Relaxed crystal structures

Fe3CrO6 (Pna21), relaxed in r2SCAN+U:
{"group": "Pna2_1", "cell": {"a": 5.077, "b": 8.77, "c": 9.48}, "sites": [["Fe", "4a", 0.1917, 0.1523, 0.5807], ["Fe", "4a", 0.6749, 0.0303, 0.7914], ["Fe", "4a", 0.181, 0.1503, -0.0029], ["Cr", "4a", 0.8199, 0.1631, 0.3079], ["O", "4a", 0.9862, 0.3256, 0.4239], ["O", "4a", 0.5166, 0.4847, 0.4273], ["O", "4a", 0.6568, 0.9995, 0.1986], ["O", "4a", 0.1542, 0.1638, 0.1979], ["O", "4a", 0.8454, 0.1676, 0.6692], ["O", "4a", 0.5243, 0.1694, 0.936]]}

Cr5O8 (C2), relaxed in r2SCAN+U:
{"group": "C2", "cell": {"a": 9.581, "b": 5.009, "c": 11.249, "beta": 109.11}, "sites": [["Cr", "4c", 0.899, 0.011, 0.7208], ["Cr", "4c", 0.8776, 0.5002, 0.8466], ["Cr", "4c", 0.8533, -0.0064, 0.9753], ["Cr", "4c", 0.8956, 0.4975, 0.3402], ["Cr", "4c", 0.8522, 0, 0.4623], ["O", "2a", 0, 0.3001, 0], ["O", "2b", 0, 0.3045, 0.5], ["O", "4c", 0.9879, 0.8399, 0.8823], ["O", "4c", 0.9905, 0.3488, 0.752], ["O", "4c", -0.0054, 0.847, 0.3826], ["O", "4c", 0.7557, 0.6992, 0.6913], ["O", "4c", 0.7636, 0.1605, 0.8087], ["O", "4c", 0.7632, 0.6522, 0.9391], ["O", "4c", 0.744, 0.147, 0.5703]]}

Fe3Cr7O16 (P1), relaxed in r2SCAN+U:
{"group": "P1", "cell": {"a": 5.419, "b": 5.023, "c": 11.34, "alpha": 90.11, "beta": 107.06, "gamma": 62.27}, "sites": [["Cr", "1a", 0.794, 0.114, 0.721], ["Cr", "1a", 0.7574, 0.6211, 0.845], ["Cr", "1a", 0.7133, 0.1385, 0.973], ["Cr", "1a", 0.7881, 0.6059, 0.3363], ["Cr", "1a", 0.2972, 0.8543, 0.5389], ["Cr", "1a", 0.251, 0.3745, 0.15], ["Cr", "1a", 0.3031, 0.8453, 0.0237], ["Fe", "1a", 0.1804, 0.9188, 0.277], ["Fe", "1a", 0.1887, 0.4076, 0.6551], ["Fe", "1a", 0.6808, 0.1617, 0.455], ["O", "1a", 0.0066, 0.2947, -0.0011], ["O", "1a", 0.0036, 0.3043, 0.4949], ["O", "1a", 0.9791, 0.8514, 0.8821], ["O", "1a", 0.0331, 0.8253, 0.1116], ["O", "1a", 0.9875, 0.3502, 0.7564], ["O", "1a", 0.0184, 0.3538, 0.2428], ["O", "1a", 0.9939, 0.8458, 0.3833], ["O", "1a", 0.0147, 0.8501, 0.6187], ["O", "1a", 0.5237, 0.9316, 0.6921], ["O", "1a", 0.4943, 0.4512, 0.3021], ["O", "1a", 0.5345, 0.3958, 0.8112], ["O", "1a", 0.4845, 0.9249, 0.1848], ["O", "1a", 0.5346, 0.8858, 0.9394], ["O", "1a", 0.4765, 0.4134, 0.0559], ["O", "1a", 0.4959, 0.4037, 0.5698], ["O", "1a", 0.5112, 0.8892, 0.4265]]}

Fe3Cr7O16 (P1), relaxed in HSE06:
{"group": "P1", "cell": {"a": 5.425, "b": 5.005, "c": 11.287, "alpha": 90.33, "beta": 106.97, "gamma": 62.05}, "sites": [["Cr", "1a", 0.794, 0.114, 0.721], ["Cr", "1a", 0.7588, 0.6245, 0.8445], ["Cr", "1a", 0.7223, 0.14, 0.9752], ["Cr", "1a", 0.7873, 0.608, 0.3372], ["Cr", "1a", 0.2953, 0.8553, 0.5389], ["Cr", "1a", 0.2535, 0.3715, 0.1509], ["Cr", "1a", 0.3062, 0.8425, 0.0238], ["Fe", "1a", 0.1816, 0.9239, 0.2774], ["Fe", "1a", 0.1873, 0.4107, 0.654], ["Fe", "1a", 0.6784, 0.1644, 0.4537], ["O", "1a", 0.0077, 0.2954, -0.0031], ["O", "1a", 0.0057, 0.3043, 0.4975], ["O", "1a", 0.9812, 0.8485, 0.8812], ["O", "1a", 0.0374, 0.827, 0.1097], ["O", "1a", 0.9846, 0.3593, 0.7574], ["O", "1a", 0.0167, 0.3506, 0.2428], ["O", "1a", 0.9967, 0.8471, 0.3841], ["O", "1a", 0.0178, 0.8484, 0.6198], ["O", "1a", 0.5276, 0.9279, 0.6943], ["O", "1a", 0.4962, 0.4518, 0.3025], ["O", "1a", 0.5424, 0.3947, 0.8138], ["O", "1a", 0.4873, 0.9235, 0.1852], ["O", "1a", 0.5482, 0.8787, 0.9378], ["O", "1a", 0.4873, 0.4039, 0.0515], ["O", "1a", 0.4966, 0.4036, 0.5709], ["O", "1a", 0.512, 0.8913, 0.4281]]}

Cr7V3O16 (P1), relaxed in r2SCAN+U:
{"group": "P1", "cell": {"a": 5.42, "b": 5.013, "c": 11.294, "alpha": 90.03, "beta": 106.42, "gamma": 62.5}, "sites": [["Cr", "1a", 0.798, 0.11, 0.72], ["V", "1a", 0.7609, 0.6161, 0.8442], ["Cr", "1a", 0.7243, 0.1244, 0.9746], ["Cr", "1a", 0.8017, 0.6022, 0.3416], ["Cr", "1a", 0.302, 0.8532, 0.5366], ["V", "1a", 0.2576, 0.3675, 0.1531], ["Cr", "1a", 0.2945, 0.8424, 0.0246], ["Cr", "1a", 0.2224, 0.8972, 0.2794], ["Cr", "1a", 0.2209, 0.3934, 0.6585], ["V", "1a", 0.708, 0.1503, 0.4627], ["O", "1a", 0.0089, 0.2944, -0.0012], ["O", "1a", 0.0108, 0.3047, 0.5001], ["O", "1a", 0.9863, 0.8418, 0.8806], ["O", "1a", 0.0343, 0.8181, 0.1184], ["O", "1a", 0.986, 0.3682, 0.7541], ["O", "1a", 0.0344, 0.3438, 0.2453], ["O", "1a", 1.0032, 0.8496, 0.3819], ["O", "1a", 0.0202, 0.8427, 0.6182], ["O", "1a", 0.5177, 0.9407, 0.6896], ["O", "1a", 0.5007, 0.4498, 0.3082], ["O", "1a", 0.5344, 0.3949, 0.8105], ["O", "1a", 0.4872, 0.9181, 0.1901], ["O", "1a", 0.5383, 0.8709, 0.9346], ["O", "1a", 0.4809, 0.3976, 0.0634], ["O", "1a", 0.4964, 0.4091, 0.5716], ["O", "1a", 0.5203, 0.8924, 0.4297]]}

Fe3Cr7O16 (Pm), relaxed in r2SCAN+U:
{"group": "Pm", "cell": {"a": 9.365, "b": 5.785, "c": 4.964, "beta": 95.88}, "sites": [["Cr", "1a", 0, 0, 0.5], ["Cr", "1b", 0.512, 0.5, 0.5739], ["Cr", "2c", 0.0195, 0.2542, -0.0022], ["Cr", "2c", 0.4967, 0.248, 0.0732], ["Cr", "1a", 0.2875, 0, 0.52], ["Fe", "1a", 0.7093, 0, 0.6339], ["Fe", "1b", 0.802, 0.5, 0.4359], ["Fe", "1b", 0.2244, 0.5, 0.5517], ["O", "2c", 0.1388, 0.2259, 0.3614], ["O", "2c", 0.8843, 0.2303, 0.6599], ["O", "2c", 0.6318, 0.2691, 0.4127], ["O", "2c", 0.381, 0.2651, 0.7125], ["O", "1a", 0.1269, 0, 0.8254], ["O", "1a", 0.9222, 0, 0.1445], ["O", "1b", 0.6009, 0.5, 0.9349], ["O", "1b", 0.3926, 0.5, 0.2356], ["O", "1a", 0.6082, 0, 0.9327], ["O", "1a", 0.399, 0, 0.2268], ["O", "1b", 0.121, 0.5, 0.8579], ["O", "1b", 0.9124, 0.5, 0.1487]]}
